Relaxed structures: amorphous Zr91Hf9 oxynitride with 29% N

A learned potential made each cell by melting and quenching, and DFT then relaxed it at 0 K.

A cell of the glass, with its volume free (Hf3N18O45Zr33), relaxed in r2SCAN+rVV10:
99
Lattice="10.9072 0 0 0 10.9072 0 0 0 10.9072" pbc="T T T"
O 0.753 7.898 0.447
O 5.529 0.185 0.51
N 1.885 2.626 0.588
Zr 8.632 3.259 0.648
Zr 7.722 6.364 0.571
O 6.201 7.877 0.609
Zr 0.659 0.865 0.789
Zr 9.808 8.819 0.786
N 2.482 10.786 0.897
N 8.386 0.953 1.204
Zr 4.479 6.953 1.248
O 6.814 3.028 1.702
O 8.85 5.15 1.734
N 4.305 2.184 1.989
O 8.502 7.784 2.027
Zr 6.367 1.025 2.082
O 6.258 5.963 2.24
O 10.456 10.154 2.321
Zr 2.32 3.454 2.363
N 3.574 5.173 2.386
O 0.634 1.607 2.746
O 9.343 2.956 2.674
Zr 5.353 4.092 2.663
Zr 3.246 0.43 2.87
O 0.935 4.845 2.915
Zr 9.398 0.978 2.994
O 3.873 7.846 2.975
O 0.923 7.659 3.164
O 4.98 10.498 3.331
Zr 9.965 4.664 3.639
O 7.568 0.395 3.712
Zr 7.474 7.071 3.705
Zr 2.333 6.372 3.806
Zr 0.452 9.313 4.075
N 2.843 2.387 4.284
N 2.053 10.489 4.285
O 5.535 3.777 4.579
O 8.852 8.463 4.613
N 8.545 5.81 4.715
Zr 4.502 8.951 4.745
Zr 1.04 1.542 4.813
O 5.775 7.083 4.995
N 10.115 0.179 5.117
N 10.535 3.221 5.234
O 0.215 5.99 5.153
O 2.893 7.72 5.255
O 2.616 4.941 5.44
Hf 8.082 10.263 5.393
Zr 4.003 3.374 5.758
N 6.268 9.465 5.857
Zr 9.666 7.132 6.027
O 0.459 8.594 6.11
O 7.5 0.977 6.493
Zr 0.772 4.555 6.536
O 3.792 9.874 6.587
O 1.168 1.205 6.8
Zr 9.194 2.386 6.769
N 4.543 1.748 6.94
Zr 5.926 6.683 6.998
Zr 5.777 0.06 7.236
Zr 2.387 8.294 7.154
O 9.109 9.166 7.153
Zr 10.834 10.432 7.244
O 8.067 6.674 7.434
O 7.801 3.721 7.488
O 4.074 7.102 7.516
O 5.247 4.848 7.649
Zr 2.91 0.659 7.732
O 10.661 6.143 7.742
N 10.421 3.525 7.946
O 2.278 4.028 7.909
O 9.603 0.848 8.134
N 1.636 9.891 8.264
Zr 9.032 5.014 8.629
O 6.201 7.957 8.729
Zr 8.129 8.454 8.768
O 7.054 10.446 8.811
Zr 3.41 5.595 8.924
Hf 6.317 3.525 8.995
N 2.005 7.325 8.976
O 4.332 10.759 9.124
O 2.128 1.53 9.353
Zr 0.951 3.277 9.628
O 7.571 2.169 9.835
O 4.624 2.995 9.843
Hf 8.727 0.5 10.026
Zr 0.433 6.463 9.98
N 7.459 4.779 10.127
N 9.213 7.171 10.085
O 1.847 5.028 10.238
O 10.237 4.619 10.304
Zr 1.925 9.253 10.274
Zr 5.601 9.422 10.275
N 10.688 10.28 10.419
O 4.538 5.784 10.484
O 10.222 2.1 10.585
O 8.102 9.483 10.649
Zr 3.724 1.535 10.833
O 3.825 8.532 10.868

A cell of the glass, with its volume free (Hf3N18O43Zr32), relaxed in r2SCAN+rVV10:
96
Lattice="10.71 0 0 0 10.71 0 0 0 10.71" pbc="T T T"
N 1.567 2.236 0.022
O 6.927 1.607 0.149
O 2.312 10.22 0.238
N 9.77 2.869 0.413
O 7 4.328 0.359
N 3.129 7.234 0.423
O 6.52 7.039 0.624
O 5.388 10.026 0.741
Hf 3.076 3.327 0.938
O 9.199 5.704 0.913
O 9.75 0.319 1.191
N 0.773 8.254 1.242
Zr 1.285 6.229 1.347
Zr 4.778 6.156 1.343
Zr 8.44 3.751 1.645
O 8.668 8.471 1.599
Zr 0.468 1.818 1.724
Zr 2.989 9.011 1.683
Zr 5.405 1.128 1.969
Zr 6.71 8.85 2.026
O 2.943 5.259 2.168
Zr 10.307 9.532 2.37
O 4.777 8.07 2.503
Hf 9.109 6.68 2.646
O 7.008 2.58 2.696
O 4.415 2.902 2.684
O 1.826 2.981 2.652
O 3.826 0.003 2.891
O 1.187 0.054 2.889
N 6.797 10.655 2.966
O 9.649 2.543 3.09
N 0.33 5.666 3.189
N 5.188 5.519 3.491
N 8.312 4.96 3.576
O 7.364 7.54 3.601
O 2.371 8.175 3.581
Zr 3.134 4.188 3.926
O 10.186 7.998 3.922
Zr 8.092 1.203 3.961
O 9.4 10.395 4.085
Zr 6.118 3.81 4.195
Zr 4.435 7.325 4.445
Zr 10.159 4.023 4.513
Zr 2.562 10.558 4.573
Zr 1.272 6.847 4.697
O 1.417 3.808 5.157
N 3.075 6.021 5.234
Zr 7.7 6.344 5.268
N 6.869 1.988 5.408
N 4.395 3.615 5.629
O 3.669 9.122 5.582
Zr 9.977 9.192 5.616
O 3.238 1.298 5.701
O 9.527 2.44 5.756
O 0.834 10.486 5.826
O 9.683 5.433 5.966
O 5.803 7.143 6.021
N 6.904 4.657 6.06
O 0.555 7.687 6.403
O 8.557 7.819 6.399
Zr 5.233 1.328 6.487
O 6.002 10.103 6.628
O 8.89 10.375 6.835
Zr 2.448 3.45 6.857
Zr 5.082 5.303 6.917
Zr 7.866 3.013 7.021
Zr 10.546 1 7.368
Zr 4.117 8.962 7.583
Zr 7.454 9.1 7.701
Zr 10.211 6.421 7.811
O 1.205 4.843 7.943
N 1.492 2.104 8.029
O 3.881 6.927 7.958
N 6.226 2.227 8.104
O 3.79 4.257 8.197
O 4.229 0.403 8.251
N 9.343 2.295 8.473
O 2.415 9.443 8.521
O 6.403 5.202 8.672
O 8.641 7.524 8.873
O 5.716 8.897 8.854
O 9.397 4.98 8.982
O 0.894 7.08 9.185
O 7.702 10.399 9.241
N 10.632 10.622 9.164
Zr 2.825 5.88 9.323
Hf 0.232 3.463 9.423
Zr 2.536 0.911 9.461
Zr 5.77 0.253 9.673
Zr 5.678 3.428 9.8
Zr 0.949 9 9.872
Zr 7.771 6.056 9.993
Zr 8.948 1.068 10.124
N 4.313 1.862 10.617
N 4.236 4.745 10.627
O 1.449 4.799 10.645

A cell of the glass, with its volume free (Hf3N18O45Zr33), relaxed in r2SCAN+rVV10:
99
Lattice="10.9154 0 0 0 10.9154 0 0 0 10.9154" pbc="T T T"
Zr 8.766 1.114 0.007
O 4.694 6.763 0.04
O 0.139 9.209 0.035
O 5.554 0.149 0.315
O 8.338 9.928 0.255
O 8.411 6.559 0.43
Zr 9.439 4.737 0.53
Zr 5.977 2.511 0.605
Zr 1.966 2.545 0.692
N 1.269 6.636 0.746
N 3.13 8.782 0.695
Zr 6.476 5.975 0.783
Zr 3.685 10.725 1.033
O 10.36 1.927 1.165
N 1.772 0.585 1.293
O 7.734 4.082 1.472
N 7.498 1.296 1.691
N 6.373 8.117 1.719
Hf 1.222 8.515 1.686
Zr 6.92 10.123 1.927
Zr 4.329 7.721 2.07
O 2.555 3.732 2.264
O 10.324 4.678 2.321
Zr 1.289 5.45 2.308
O 5.419 2.956 2.542
N 5.712 5.787 2.661
O 10.681 9.651 2.747
O 4.901 10.268 2.683
Zr 0.056 0.725 2.752
O 3.137 6.177 2.946
O 2.676 8.917 3.16
Zr 7.495 2.669 3.293
Zr 4.369 4.475 3.389
N 8.689 6.917 3.383
N 0.646 7.117 3.51
O 9.183 1.311 3.756
Zr 6.835 7.441 3.769
N 7.788 9.491 3.91
O 4.695 7.869 4.233
Zr 9.842 8.447 4.211
Zr 9.696 5.406 4.264
N 0.888 1.308 4.529
N 8.638 3.765 4.632
O 6.46 1.471 4.672
Zr 2.48 7.34 4.671
Zr 4.17 9.876 4.663
O 0.494 4.295 4.915
O 5.452 3.984 5.059
O 3.792 0.917 5.176
Zr 10.137 2.438 5.251
O 3.401 5.505 5.466
Zr 7.535 10.89 5.471
N 2.652 9.148 5.814
O 6.653 6.831 5.927
O 9.635 6.762 5.884
O 10.507 9.381 5.906
O 5.762 9.805 5.988
Zr 5.085 2.238 6.147
Zr 2.01 1.053 6.233
O 1.373 6.721 6.346
O 9.092 1.098 6.408
O 2.925 3.001 6.518
Zr 1.617 4.623 6.541
Zr 5.145 5.544 6.574
O 0.47 2.517 7.016
Hf 1.227 8.6 7.178
O 8.001 9.79 7.208
O 6.518 1.472 7.371
Zr 6.521 8.332 7.384
O 8.171 4.616 7.578
Hf 9.882 10.565 7.569
Zr 9.292 6.189 7.739
N 1.17 10.656 7.719
N 5.239 3.847 7.753
O 4.019 1.297 7.901
O 4.876 7.063 7.904
O 0.062 4.877 7.97
O 10.211 8.681 8.467
Zr 7.075 3.306 8.627
O 2.524 4.78 8.599
O 7.904 7.468 8.691
Zr 3.593 3.087 8.836
N 2.062 7.846 8.944
O 5.626 9.331 8.939
Zr 10.848 2.835 8.985
Zr 5.422 0.385 9.115
N 10.196 0.772 9.326
O 1.692 1.966 9.541
Zr 1.243 6.06 9.679
O 10.148 6.362 9.735
Zr 3.919 8.234 9.672
O 3.404 10.476 9.786
Zr 1.224 10.671 9.766
N 7.025 1.637 9.861
O 9.069 3.337 9.922
Zr 9.248 8.263 10.248
O 6.244 4.257 10.316
O 0.624 4.071 10.714
N 3.94 2.377 10.807

A cell of the glass, with its volume free (Hf4N18O45Zr32), relaxed in r2SCAN+rVV10:
99
Lattice="10.8608 0 0 0 10.8608 0 0 0 10.8608" pbc="T T T"
Zr 2.388 7.756 0.14
O 0.285 0.475 0.422
O 7.812 2.329 0.419
N 8.592 10.667 0.36
O 3.749 6.166 0.451
O 9.044 8.039 0.481
O 10.044 3.454 0.569
Zr 1.973 1.683 0.739
O 6.323 8.204 0.687
Zr 7.957 4.337 0.757
N 0.697 8.613 1.238
O 5.817 0.01 1.374
N 2.524 3.744 1.39
O 3.427 9.008 1.38
Zr 9.424 1.416 1.564
Zr 5.551 6.42 1.568
Zr 7.537 9.653 1.903
O 6.374 4.598 2.121
N 9.024 5.577 2.15
Zr 10.166 7.33 2.243
N 2.727 0.663 2.314
O 0.461 2.126 2.269
O 0.918 5.988 2.323
Zr 10.667 4.154 2.431
Zr 1.813 9.649 2.721
O 4.002 6.662 2.969
Zr 4.654 0.132 3.055
N 8.615 0.251 3.102
N 8.809 3.123 3.05
Zr 2.644 5.076 3.08
O 8.727 8.471 3.152
O 6.505 6.74 3.508
O 5.932 9.429 3.521
O 6.044 1.548 3.694
O 0.499 0.03 3.817
Zr 7.668 4.993 3.783
O 0.335 8.324 3.916
Zr 1.616 1.745 4.062
N 1.104 3.9 4.104
N 3.228 9.244 4.288
Zr 7.978 1.856 4.432
Zr 4.974 7.819 4.423
O 3.967 4.241 4.485
Zr 9.606 9.779 4.511
N 3.583 1.212 4.743
Zr 5.033 2.675 5.124
O 9.292 5.461 5.078
O 2.325 6.353 5.147
N 6.95 3.618 5.317
Zr 1.596 8.191 5.589
O 8.507 0.261 5.799
Hf 0.065 4.025 5.919
O 9.305 2.672 6.049
O 8.279 8.605 5.968
N 0.882 2.02 6.135
O 4.873 6.594 6.064
Zr 3.998 10.509 6.064
O 0.055 9.925 6.199
O 5.488 9.051 6.295
Zr 3.453 5.143 6.429
O 5.848 0.815 6.503
Zr 8.878 6.786 6.614
O 0.195 7.146 6.674
O 4.165 3.204 6.961
Zr 10.222 0.789 7.083
O 1.698 4.333 7.15
N 2.921 8.859 7.067
Zr 7.162 10.01 7.12
Zr 7.971 3.838 7.231
O 7.362 5.765 7.369
N 3.395 0.69 7.701
N 9.949 4.913 7.679
Zr 2.102 2.282 7.765
Zr 4.639 7.697 7.891
O 3.719 5.905 8.327
O 8.77 10.601 8.347
O 0.845 0.643 8.479
Zr 5.074 1.755 8.456
O 6.887 2.716 8.507
Hf 0.203 6.865 8.622
O 9.222 7.593 8.588
O 6.55 8.237 8.589
O 9.427 2.319 8.74
Zr 2.321 10.004 8.708
N 6.095 0.116 9.239
Zr 10.418 3.93 9.473
N 0.92 8.582 9.461
N 3.737 8.566 9.606
Hf 7.893 1.057 9.687
O 1.431 3.024 9.658
O 4.012 2.991 9.653
O 1.201 5.732 9.998
Zr 7.704 7.185 9.961
O 8.956 5.379 10.095
O 3.213 0.307 10.391
Zr 2.942 4.521 10.36
O 6.544 5.697 10.711
Hf 10.385 9.552 10.695
Zr 4.862 9.941 10.675

A cell of the glass, with its volume free (Hf3N18O43Zr32), relaxed in r2SCAN+rVV10:
96
Lattice="10.5409 0 0 0 10.5409 0 0 0 10.5409" pbc="T T T"
O 6.042 0.901 0.257
Zr 2.056 8.962 0.384
O 9.178 5.868 0.709
N 3.585 2.863 0.823
N 9.556 9.786 0.773
O 2.193 0.551 0.922
Zr 7.63 2.536 0.878
O 0.461 4.308 0.945
Zr 7.482 9.883 1.03
O 10.073 1.775 1.307
O 7.672 7.787 1.255
Zr 5.047 7.9 1.303
Zr 1.574 2.638 1.381
Zr 9.792 7.759 1.397
O 4.099 9.781 1.37
O 3.106 7.356 1.646
O 5.988 3.363 1.681
O 7.867 0.89 2.379
O 8.381 3.75 2.459
O 4.379 5.174 2.515
Hf 6.511 5.133 2.585
O 1.2 9.34 2.599
Zr 10.227 0.264 2.724
Hf 10.156 4.935 2.666
O 0.491 6.739 2.792
O 6.395 9.393 2.787
O 5.834 7.049 2.999
Zr 3.008 10.491 2.997
O 4.79 1.177 3.104
Zr 4.303 3.238 3.101
N 2.019 4.229 3.088
O 9.302 8.776 3.242
N 1.52 1.473 3.298
O 8.329 6.01 3.345
Zr 2.788 6.23 3.332
Zr 7.585 7.831 3.855
Zr 6.499 0.45 4.044
O 3.445 8.834 4.09
N 6.19 4.177 4.315
Zr 8.162 3.527 4.591
N 10.17 4.111 4.601
Zr 1.631 3.084 4.721
Zr 0.315 8.318 4.769
O 10.244 10.454 4.816
O 8.059 1.586 4.858
N 3.751 2.947 5.145
O 1.552 6.723 5.051
O 4.042 6.075 5.173
O 7.427 9.487 5.224
O 6.466 7.07 5.542
Zr 4.831 8.54 5.539
O 4.98 0.163 5.575
N 9.361 7.302 5.736
Zr 5.702 5.142 6.299
Zr 9.059 0.369 6.395
O 8.156 4.461 6.438
Zr 10.165 5.281 6.423
N 1.529 4.257 6.549
Zr 4.497 1.933 6.737
O 1.002 9.079 6.673
Zr 2.647 6.103 6.769
O 2.407 1.235 7.018
N 3.55 8.138 6.977
Zr 7.819 7.799 7.075
O 7.239 1.231 7.206
O 5.967 3.365 7.276
O 10.041 1.724 7.545
O 6.04 8.88 7.45
O 0.822 6.516 7.787
Hf 2.641 9.851 7.828
N 4.254 5.556 7.929
O 6.684 6.324 8.006
N 8.736 9.536 7.958
Zr 1.539 2.86 8.064
Zr 8.054 3.043 8.181
O 9.973 4.21 8.314
Zr 10.528 8.36 8.378
O 4.585 0.438 8.461
O 3.651 2.798 8.633
O 8.976 6.889 8.729
Zr 4.875 7.562 8.654
Zr 6.664 10.535 8.685
N 1.1 9.94 9.184
O 2.093 4.748 9.483
N 3.499 8.745 9.575
N 8.174 1.335 9.7
Zr 4.015 4.49 9.809
Zr 0.21 5.514 9.8
Zr 10.146 0.771 9.908
O 1.02 2.253 9.874
N 7.479 4.037 9.874
Zr 7.438 6.081 9.97
O 6.282 8.912 10.061
N 0.619 7.499 10.365
Zr 4.043 1.052 10.509
N 5.367 6.249 10.509

A cell of the glass, with its volume free (Hf3N18O45Zr33), relaxed in r2SCAN+rVV10:
99
Lattice="10.8787 0 0 0 10.8787 0 0 0 10.8787" pbc="T T T"
O 8.842 7.955 0.041
O 5.829 8.873 0.039
O 3.015 10.48 0.065
N 10.337 4.428 0.209
O 2.679 7.538 0.168
N 10.155 1.044 0.491
O 0.471 9.444 0.621
N 7.354 2.643 0.933
O 7.004 6.308 0.925
O 4.449 3.973 0.999
Zr 1.199 0.362 1.12
O 8.126 10.1 1.094
O 0.205 6.704 1.418
Zr 4.824 10.174 1.357
Zr 6.29 4.474 1.48
Zr 2.85 3.058 1.649
Zr 8.37 1.112 1.728
Zr 1.663 7.976 1.781
Zr 7.746 8.101 1.87
Zr 10.504 4.882 2.215
N 3.311 1.151 2.384
O 3.29 9.314 2.542
N 1.321 3.887 2.622
O 5.861 8.684 2.616
O 6.118 0.412 2.678
O 8.711 6.69 2.924
O 0.641 0.423 3.03
O 5.483 5.955 3.173
O 6.364 3.383 3.355
O 2.619 6.799 3.355
O 9.153 4.034 3.471
O 0.582 8.844 3.465
O 8.441 9.323 3.561
O 8.869 1.129 3.666
Zr 4.918 1.799 3.668
O 3.794 3.677 3.799
Zr 4.489 7.826 3.897
Zr 2.401 10.747 4.05
O 0.173 5.886 4.149
Zr 2.064 4.708 4.352
Zr 10.064 10.176 4.476
Hf 8.097 2.779 4.701
Zr 8.987 5.884 4.732
Zr 6.995 10.381 4.668
Zr 5.511 4.781 4.827
Zr 1.251 7.66 5.002
N 2.837 8.993 5.169
N 3.823 0.825 5.258
N 6.405 1.551 5.268
N 5.573 9.128 5.448
N 7.484 4.634 5.487
O 4.792 6.563 5.549
O 0.77 0.254 5.648
O 1.346 3.561 5.817
O 8.069 7.373 5.936
O 2.064 6.081 5.99
N 8.585 10.584 6.016
N 10.674 8.563 6.12
O 9.245 2.723 6.373
O 4.552 3.824 6.52
O 9.916 5.556 6.672
Zr 3.825 9.843 6.747
Hf 5.04 1.897 6.803
Zr 6.168 7.534 6.752
Zr 1.044 1.913 6.979
Zr 8.645 1.07 7.548
Zr 1.065 5.185 7.514
Zr 0.622 9.897 7.526
Zr 8.169 4.411 7.619
Zr 9.371 7.518 7.551
O 6.836 2.576 7.737
N 2.556 0.758 7.781
N 6.426 5.665 7.753
O 5.146 0.205 7.987
O 2.324 8.947 8.042
O 4.783 8.465 8.061
N 10.589 0.824 8.263
O 2.94 5.37 8.412
O 7.378 8.238 8.447
O 0.819 3.376 8.452
Zr 4.843 4.675 8.582
O 10.092 9.028 8.744
N 0.674 6.718 8.791
O 4.621 2.64 9.049
N 8.769 5.94 8.998
O 8.767 2.925 9.119
Zr 3.015 7.308 9.156
Zr 6.223 9.864 9.248
N 7.843 0.249 9.372
Zr 3.414 1.073 9.612
O 4.83 6.431 9.712
Hf 6.929 6.582 9.791
Zr 6.724 2.247 9.909
Zr 10.529 2.705 10.044
O 6.427 4.394 10.076
Zr 10.29 6.39 10.348
Zr 9.48 10.03 10.423
O 5.366 0.618 10.586
O 1.94 2.092 10.834
